Relaxed structures from a DFT study of SiF2 adsorbed on bare C54-TiSi2(001)

They can include metastable forms and reference structures, such as a clean host or a free molecule. Learned potentials proposed many of the starting structures, and made any amorphous part.

A slab (2 F, 65 Si and 32 Ti atoms), relaxed in r2SCAN+rVV10 with the first 48 atoms held:
99
Lattice="12.5473 0 0 -1.763 12.492 0 0 0 23" pbc="T T F"
Si 4.962 0.254 5
Ti 2.242 0.781 5
Si 12.07 1.307 5
Si 9.447 1.816 5
Ti 6.727 2.342 5
Si 4.008 2.869 5
Si 1.384 3.377 5
Ti 11.212 3.904 5
Si 8.493 4.43 5
Si 5.869 4.939 5
Ti 3.15 5.465 5
Si 0.43 5.992 5
Si 10.354 6.5 5
Ti 7.635 7.027 5
Si 4.915 7.553 5
Si 2.292 8.062 5
Ti -0.428 8.588 5
Si 9.4 9.115 5
Si 6.776 9.623 5
Ti 4.057 10.15 5
Si 1.337 10.676 5
Si -1.286 11.184 5
Ti 8.542 11.711 5
Si 5.822 12.238 5
Ti 0 0 7.127
Si 9.828 0.527 7.127
Si 7.204 1.035 7.127
Ti 4.485 1.562 7.127
Si 1.765 2.088 7.127
Si 11.689 2.596 7.127
Ti 8.97 3.123 7.127
Si 6.25 3.65 7.127
Si 3.627 4.158 7.127
Ti 0.907 4.684 7.127
Si 10.735 5.211 7.127
Si 8.112 5.719 7.127
Ti 5.392 6.246 7.127
Si 2.673 6.773 7.127
Si 0.049 7.281 7.127
Ti 9.877 7.808 7.127
Si 7.157 8.334 7.127
Si 4.534 8.842 7.127
Ti 1.815 9.369 7.127
Si -0.905 9.896 7.127
Si 9.019 10.404 7.127
Ti 6.299 10.931 7.127
Si 3.58 11.457 7.127
Si 0.956 11.965 7.127
Ti 7.173 4.688 9.241
Si 8.947 6.76 9.245
Ti 3.608 7.806 9.239
Si 10.811 8.852 9.248
Ti 0.035 10.925 9.233
Si 3.576 0.502 9.26
Si 0.93 0.989 9.342
Si 8.012 2.151 9.291
Si 5.379 2.632 9.262
Ti 2.687 3.132 9.342
Si -0.013 3.633 9.298
Si 9.91 4.141 9.274
Si 4.443 5.259 9.29
Si 1.82 5.764 9.258
Ti -0.884 6.258 9.293
Si 6.334 7.235 9.288
Si 0.878 8.376 9.288
Ti 8.092 9.362 9.307
Si 5.391 9.844 9.256
Si 2.759 10.352 9.291
Si 9.86 11.482 9.272
Si 7.214 11.965 9.271
Ti 4.518 12.482 9.349
Ti 10.74 1.561 9.386
Ti 8.388 0.783 11.361
Si 5.725 1.518 11.386
Si 3.21 1.605 11.384
Ti 4.847 3.942 11.392
Si 2.15 4.657 11.379
Si -0.403 4.836 11.379
Ti 9.47 5.483 11.371
Si 6.746 5.87 11.44
Si 4.009 6.596 11.444
Ti 1.302 7.087 11.407
Si 11.15 7.682 11.361
Si 8.623 7.926 11.354
Ti 5.911 8.518 11.402
Si 3.19 9.008 11.447
Si 0.469 9.716 11.419
Ti 10.287 10.141 11.359
Si 7.563 10.81 11.404
Si 5.036 10.938 11.387
Ti 2.345 11.671 11.386
Ti 0.554 2.365 11.486
Si 7.623 3.507 11.465
Si -0.416 12.082 11.452
Si 11.134 0.111 11.554
Si 10.145 2.938 11.557
Si 10.981 1.64 13.242
F 0.044 2.174 13.559
F 10.532 1.491 14.771

A slab (2 F, 65 Si and 32 Ti atoms), relaxed in r2SCAN+rVV10 with the first 48 atoms held:
99
Lattice="12.5473 0 0 -1.763 12.492 0 0 0 23" pbc="T T F"
Si 4.962 0.254 5
Ti 2.242 0.781 5
Si 12.07 1.307 5
Si 9.447 1.816 5
Ti 6.727 2.342 5
Si 4.008 2.869 5
Si 1.384 3.377 5
Ti 11.212 3.904 5
Si 8.493 4.43 5
Si 5.869 4.939 5
Ti 3.15 5.465 5
Si 0.43 5.992 5
Si 10.354 6.5 5
Ti 7.635 7.027 5
Si 4.915 7.553 5
Si 2.292 8.062 5
Ti -0.428 8.588 5
Si 9.4 9.115 5
Si 6.776 9.623 5
Ti 4.057 10.15 5
Si 1.337 10.676 5
Si -1.286 11.184 5
Ti 8.542 11.711 5
Si 5.822 12.238 5
Ti 0 0 7.127
Si 9.828 0.527 7.127
Si 7.204 1.035 7.127
Ti 4.485 1.562 7.127
Si 1.765 2.088 7.127
Si 11.689 2.596 7.127
Ti 8.97 3.123 7.127
Si 6.25 3.65 7.127
Si 3.627 4.158 7.127
Ti 0.907 4.684 7.127
Si 10.735 5.211 7.127
Si 8.112 5.719 7.127
Ti 5.392 6.246 7.127
Si 2.673 6.773 7.127
Si 0.049 7.281 7.127
Ti 9.877 7.808 7.127
Si 7.157 8.334 7.127
Si 4.534 8.842 7.127
Ti 1.815 9.369 7.127
Si -0.905 9.896 7.127
Si 9.019 10.404 7.127
Ti 6.299 10.931 7.127
Si 3.58 11.457 7.127
Si 0.956 11.965 7.127
Ti 6.282 0.004 9.234
Si 8.069 2.04 9.247
Ti 8.079 9.368 9.237
Si 3.537 0.577 9.275
Si 0.913 1.058 9.269
Ti 10.757 1.548 9.334
Si 5.429 2.543 9.274
Ti 2.692 3.129 9.29
Si -0.032 3.683 9.347
Si 9.875 4.169 9.262
Ti 7.178 4.689 9.331
Si 4.485 5.211 9.266
Si 1.849 5.665 9.335
Ti -0.866 6.239 9.288
Si 8.931 6.828 9.283
Si 6.292 7.335 9.254
Ti 3.596 7.826 9.334
Si 0.896 8.327 9.265
Si 10.817 8.793 9.278
Si 5.352 9.951 9.283
Si 2.724 10.454 9.253
Ti 0.022 10.934 9.323
Si 9.872 11.413 9.251
Si 7.246 11.912 9.285
Si 11.255 0.015 11.368
Ti 8.596 0.718 11.385
Si 5.881 1.205 11.442
Si 3.319 1.882 11.409
Si 10.188 3.049 11.389
Si 7.727 3.133 11.374
Ti 5.146 3.906 11.361
Ti 9.227 5.463 11.378
Si 6.629 6.245 11.387
Si 4.161 6.333 11.421
Ti 1.433 7.059 11.36
Si 11.081 7.499 11.423
Si 8.486 8.167 11.445
Ti 5.762 8.666 11.39
Si 3.085 9.354 11.371
Si 0.58 9.494 11.394
Ti 10.388 10.091 11.39
Ti 2.213 11.78 11.399
Si -0.512 12.381 11.372
Ti 0.338 2.29 11.469
Si 11.807 5.08 11.547
Si 7.681 10.552 11.454
Si 4.921 11.323 11.453
Si 2.609 4.364 11.575
Si 0.894 4.545 13.039
F 0.46 2.951 13.52
F 1.041 5.151 14.511

A slab (2 F, 65 Si and 32 Ti atoms), relaxed in rev-vdW-DF2 with the first 48 atoms held:
99
Lattice="12.6175 0 0 -1.7729 12.5619 0 0 0 23.1288" pbc="T T F"
Si 4.99 0.255 5.028
Ti 2.255 0.785 5.028
Si 12.138 1.314 5.028
Si 9.5 1.826 5.028
Ti 6.765 2.355 5.028
Si 4.03 2.885 5.028
Si 1.392 3.396 5.028
Ti 11.275 3.926 5.028
Si 8.541 4.455 5.028
Si 5.902 4.967 5.028
Ti 3.168 5.496 5.028
Si 0.432 6.026 5.028
Si 10.412 6.536 5.028
Ti 7.678 7.066 5.028
Si 4.942 7.595 5.028
Si 2.305 8.107 5.028
Ti -0.43 8.636 5.028
Si 9.453 9.166 5.028
Si 6.814 9.677 5.028
Ti 4.08 10.207 5.028
Si 1.344 10.736 5.028
Si -1.293 11.247 5.028
Ti 8.59 11.777 5.028
Si 5.855 12.306 5.028
Ti 0 0 7.167
Si 9.883 0.53 7.167
Si 7.244 1.041 7.167
Ti 4.51 1.571 7.167
Si 1.775 2.1 7.167
Si 11.755 2.611 7.167
Ti 9.02 3.141 7.167
Si 6.285 3.67 7.167
Si 3.647 4.181 7.167
Ti 0.912 4.71 7.167
Si 10.795 5.24 7.167
Si 8.157 5.751 7.167
Ti 5.422 6.281 7.167
Si 2.688 6.811 7.167
Si 0.049 7.322 7.167
Ti 9.932 7.852 7.167
Si 7.197 8.381 7.167
Si 4.559 8.892 7.167
Ti 1.825 9.421 7.167
Si -0.91 9.951 7.167
Si 9.069 10.462 7.167
Ti 6.334 10.992 7.167
Si 3.6 11.521 7.167
Si 0.961 12.032 7.167
Si 3.599 0.511 9.312
Si 8.064 2.159 9.338
Si 5.407 2.64 9.314
Si 9.96 4.165 9.321
Ti 7.216 4.713 9.295
Si 4.476 5.284 9.337
Si 1.825 5.788 9.311
Ti -0.888 6.291 9.339
Si 9.003 6.805 9.299
Si 6.361 7.279 9.337
Ti 3.628 7.85 9.294
Si 0.891 8.419 9.338
Si 10.868 8.893 9.302
Si 5.426 9.906 9.309
Si 2.767 10.415 9.339
Ti 0.034 10.988 9.287
Si 9.923 11.544 9.319
Si 7.249 12.029 9.321
Si 0.928 1.001 9.391
Ti 10.8 1.57 9.444
Ti 2.705 3.15 9.383
Si -0.008 3.653 9.352
Ti 8.137 9.416 9.353
Ti 4.542 12.552 9.393
Ti 8.437 0.782 11.411
Si 3.227 1.637 11.447
Ti 4.885 3.958 11.444
Si 2.169 4.66 11.445
Si -0.417 4.874 11.446
Ti 9.513 5.515 11.42
Si 11.219 7.704 11.433
Si 8.665 7.989 11.427
Ti 10.356 10.194 11.411
Ti 2.349 11.744 11.439
Si 5.766 1.508 11.451
Ti 0.567 2.384 11.545
Si 7.67 3.507 11.526
Si 6.775 5.915 11.5
Si 4.051 6.614 11.502
Ti 1.318 7.118 11.459
Ti 5.938 8.575 11.455
Si 3.191 9.076 11.507
Si 0.481 9.766 11.483
Si 7.618 10.86 11.469
Si 5.059 11.021 11.452
Si -0.433 12.17 11.511
Si 11.211 0.105 11.617
Si 10.195 2.959 11.623
Si 11.028 1.641 13.324
F 0.046 2.196 13.62
F 10.588 1.495 14.874

A slab (2 F, 65 Si and 32 Ti atoms), relaxed in vdW-DF2 with the first 48 atoms held:
99
Lattice="12.8861 0 0 -1.8106 12.8293 0 0 0 23.621" pbc="T T F"
Si 5.096 0.261 5.135
Ti 2.303 0.802 5.135
Si 12.396 1.342 5.135
Si 9.702 1.865 5.135
Ti 6.909 2.405 5.135
Si 4.116 2.946 5.135
Si 1.421 3.468 5.135
Ti 11.515 4.009 5.135
Si 8.722 4.55 5.135
Si 6.028 5.072 5.135
Ti 3.235 5.613 5.135
Si 0.442 6.154 5.135
Si 10.634 6.676 5.135
Ti 7.841 7.217 5.135
Si 5.048 7.757 5.135
Si 2.354 8.28 5.135
Ti -0.44 8.82 5.135
Si 9.654 9.361 5.135
Si 6.959 9.883 5.135
Ti 4.166 10.424 5.135
Si 1.373 10.964 5.135
Si -1.321 11.486 5.135
Ti 8.773 12.027 5.135
Si 5.979 12.568 5.135
Ti 0 0 7.319
Si 10.093 0.541 7.319
Si 7.399 1.063 7.319
Ti 4.606 1.604 7.319
Si 1.813 2.144 7.319
Si 12.005 2.666 7.319
Ti 9.212 3.207 7.319
Si 6.419 3.749 7.319
Si 3.725 4.27 7.319
Ti 0.931 4.811 7.319
Si 11.025 5.352 7.319
Si 8.331 5.873 7.319
Ti 5.538 6.415 7.319
Si 2.745 6.956 7.319
Si 0.05 7.478 7.319
Ti 10.144 8.019 7.319
Si 7.35 8.559 7.319
Si 4.656 9.081 7.319
Ti 1.864 9.622 7.319
Si -0.929 10.163 7.319
Si 9.262 10.685 7.319
Ti 6.469 11.226 7.319
Si 3.677 11.766 7.319
Si 0.982 12.288 7.319
Si 3.777 0.456 9.422
Si 4.62 5.339 9.448
Si 9.297 6.881 9.436
Si 0.797 1.099 9.493
Si 8.148 2.207 9.535
Ti 2.792 3.161 9.546
Si -0.017 3.819 9.51
Si 10.178 4.213 9.457
Si 1.917 5.818 9.512
Si 6.39 7.51 9.471
Ti 3.712 8.004 9.539
Ti 8.356 9.579 9.538
Si 5.523 10.215 9.482
Si 2.841 10.589 9.489
Si 10.195 11.777 9.527
Si 7.415 12.226 9.481
Ti 6.412 0.041 9.556
Si 5.568 2.685 9.582
Ti 7.388 4.833 9.617
Ti 11.946 6.452 9.553
Si 0.863 8.574 9.552
Si 11.14 9.036 9.555
Ti 0.056 11.236 9.606
Ti 11.017 1.576 9.65
Si 2.405 0.944 11.353
Si 7.913 7.33 11.429
Ti 8.719 0.754 11.537
Ti 4.902 4.209 11.636
Ti 9.726 5.462 11.592
Ti 1.528 7.167 11.617
Ti 5.939 8.888 11.598
Ti 10.694 10.492 11.639
Si 5.266 11.428 11.637
Ti 2.418 11.921 11.602
Ti 0.432 2.495 11.651
Si 2.145 4.577 11.682
Si -0.298 5.044 11.654
Si 10.455 7.931 11.741
Si 7.758 11.013 11.654
Si 5.004 1.598 11.751
Si 3.207 9.444 11.774
Si 0.669 9.642 11.81
Si 10.541 2.979 11.903
Si 8.085 3.224 11.853
Si 9.423 12.77 11.928
Si 4.036 7.302 12.222
Si 7.144 5.247 12.508
Si -0.089 11.727 12.541
Si 11.279 1.556 13.61
F 0.085 2.029 13.762
F 10.927 1.423 15.196

A slab (2 F, 65 Si and 32 Ti atoms), relaxed in optB88-vdW with the first 48 atoms held:
99
Lattice="12.6778 0 0 -1.7814 12.6219 0 0 0 23.2392" pbc="T T F"
Si 5.014 0.257 5.052
Ti 2.265 0.789 5.052
Si 12.195 1.321 5.052
Si 9.545 1.835 5.052
Ti 6.797 2.366 5.052
Si 4.05 2.899 5.052
Si 1.398 3.412 5.052
Ti 11.329 3.945 5.052
Si 8.581 4.476 5.052
Si 5.93 4.99 5.052
Ti 3.183 5.522 5.052
Si 0.434 6.054 5.052
Si 10.462 6.568 5.052
Ti 7.714 7.1 5.052
Si 4.966 7.632 5.052
Si 2.316 8.146 5.052
Ti -0.433 8.677 5.052
Si 9.498 9.21 5.052
Si 6.847 9.723 5.052
Ti 4.099 10.256 5.052
Si 1.351 10.787 5.052
Si -1.299 11.3 5.052
Ti 8.631 11.833 5.052
Si 5.883 12.365 5.052
Ti 0 0 7.201
Si 9.93 0.532 7.201
Si 7.279 1.046 7.201
Ti 4.532 1.578 7.201
Si 1.783 2.11 7.201
Si 11.811 2.623 7.201
Ti 9.063 3.156 7.201
Si 6.315 3.688 7.201
Si 3.665 4.201 7.201
Ti 0.916 4.733 7.201
Si 10.847 5.265 7.201
Si 8.196 5.779 7.201
Ti 5.448 6.311 7.201
Si 2.701 6.843 7.201
Si 0.049 7.357 7.201
Ti 9.98 7.889 7.201
Si 7.231 8.421 7.201
Si 4.581 8.934 7.201
Ti 1.834 9.466 7.201
Si -0.914 9.999 7.201
Si 9.113 10.512 7.201
Ti 6.364 11.045 7.201
Si 3.617 11.576 7.201
Si 0.966 12.089 7.201
Ti 7.251 4.734 9.33
Si 9.049 6.836 9.337
Ti 3.645 7.888 9.326
Si 10.915 8.939 9.339
Si 5.455 9.951 9.349
Ti 0.032 11.042 9.319
Si 3.618 0.513 9.353
Si 0.93 0.996 9.437
Si 8.098 2.177 9.371
Si 5.427 2.657 9.357
Ti 2.719 3.166 9.43
Si -0.003 3.665 9.388
Si 10.011 4.178 9.357
Si 4.497 5.318 9.381
Si 1.832 5.816 9.351
Ti -0.891 6.323 9.393
Si 6.392 7.302 9.379
Si 0.895 8.472 9.381
Ti 8.173 9.462 9.409
Si 2.778 10.456 9.382
Si 9.966 11.607 9.354
Si 7.274 12.092 9.357
Ti 4.561 12.611 9.442
Ti 10.847 1.579 9.493
Ti 8.447 0.794 11.434
Ti 9.587 5.538 11.448
Ti 10.381 10.253 11.437
Si 5.769 1.536 11.505
Si 3.246 1.624 11.501
Ti 4.901 3.988 11.48
Si 2.178 4.707 11.496
Si -0.397 4.859 11.488
Ti 1.31 7.16 11.488
Si 11.262 7.781 11.481
Si 8.718 7.993 11.475
Ti 5.981 8.605 11.483
Si 0.463 9.838 11.545
Si 5.077 11.038 11.507
Si 7.624 10.953 11.518
Ti 2.365 11.792 11.47
Ti 0.591 2.397 11.572
Si 7.718 3.544 11.589
Si 6.838 5.897 11.577
Si 4.05 6.686 11.572
Si 3.222 9.078 11.579
Si -0.437 12.198 11.57
Si 11.242 0.103 11.683
Si 10.208 2.966 11.693
Si 11.084 1.655 13.378
F 0.044 2.207 13.649
F 10.662 1.513 14.935

The free adsorbate (2 F and 1 Si atoms), relaxed in optB88-vdW:
3
pbc="F F F"
Si -0.633 0.221 0.149
F 0.253 0.457 -1.183
F 0.38 -0.678 1.033

A slab (64 Si and 32 Ti atoms), relaxed in vdW-DF2 with the first 48 atoms held:
96
Lattice="12.8861 0 0 -1.8106 12.8293 0 0 0 23.621" pbc="T T F"
Si 5.096 0.261 5.135
Ti 2.303 0.802 5.135
Si 12.396 1.342 5.135
Si 9.702 1.865 5.135
Ti 6.909 2.405 5.135
Si 4.116 2.946 5.135
Si 1.421 3.468 5.135
Ti 11.515 4.009 5.135
Si 8.722 4.55 5.135
Si 6.028 5.072 5.135
Ti 3.235 5.613 5.135
Si 0.442 6.154 5.135
Si 10.634 6.676 5.135
Ti 7.841 7.217 5.135
Si 5.048 7.757 5.135
Si 2.354 8.28 5.135
Ti -0.44 8.82 5.135
Si 9.654 9.361 5.135
Si 6.959 9.883 5.135
Ti 4.166 10.424 5.135
Si 1.373 10.964 5.135
Si -1.321 11.486 5.135
Ti 8.773 12.027 5.135
Si 5.979 12.568 5.135
Ti 0 0 7.319
Si 10.093 0.541 7.319
Si 7.399 1.063 7.319
Ti 4.606 1.604 7.319
Si 1.813 2.144 7.319
Si 12.005 2.666 7.319
Ti 9.212 3.207 7.319
Si 6.419 3.749 7.319
Si 3.725 4.27 7.319
Ti 0.931 4.811 7.319
Si 11.025 5.352 7.319
Si 8.331 5.873 7.319
Ti 5.538 6.415 7.319
Si 2.745 6.956 7.319
Si 0.05 7.478 7.319
Ti 10.144 8.019 7.319
Si 7.35 8.559 7.319
Si 4.656 9.081 7.319
Ti 1.864 9.622 7.319
Si -0.929 10.163 7.319
Si 9.262 10.685 7.319
Ti 6.469 11.226 7.319
Si 3.677 11.766 7.319
Si 0.982 12.288 7.319
Si 4.614 5.323 9.403
Si 9.256 6.916 9.449
Si 3.745 0.471 9.459
Si 0.863 1.057 9.46
Ti 11.045 1.582 9.536
Ti 2.789 3.136 9.546
Si 0.02 3.822 9.48
Si 10.133 4.243 9.461
Si 1.931 5.781 9.51
Ti 11.933 6.454 9.55
Si 6.402 7.543 9.487
Ti 3.727 7.993 9.537
Ti 8.36 9.582 9.515
Si 5.511 10.269 9.504
Si 2.865 10.587 9.494
Si 7.403 12.237 9.465
Ti 6.394 0.076 9.575
Si 8.133 2.22 9.59
Si 5.589 2.715 9.605
Ti 7.376 4.849 9.639
Si 0.874 8.544 9.577
Si 11.163 9.046 9.554
Ti 0.082 11.211 9.646
Si 10.221 11.771 9.552
Ti 8.937 0.784 11.544
Si 2.317 0.886 11.467
Ti 0.277 2.405 11.545
Si 7.828 7.292 11.466
Si 10.61 3.116 11.615
Ti 4.719 4.332 11.637
Si -0.339 5.016 11.637
Ti 9.655 5.505 11.601
Ti 1.646 7.088 11.624
Ti 5.968 8.989 11.61
Si 7.923 11.077 11.598
Ti 2.433 11.886 11.613
Si 11.534 0.057 11.726
Si 4.797 1.662 11.729
Si 10.411 7.952 11.715
Ti 10.741 10.491 11.692
Si 5.386 11.573 11.668
Si 2.026 4.415 11.762
Si 3.215 9.377 11.815
Si 0.706 9.541 11.832
Si 8.224 3.17 12.046
Si 4.166 7.288 12.238
Si 7.09 5.125 12.503
Si -0.005 11.604 12.644
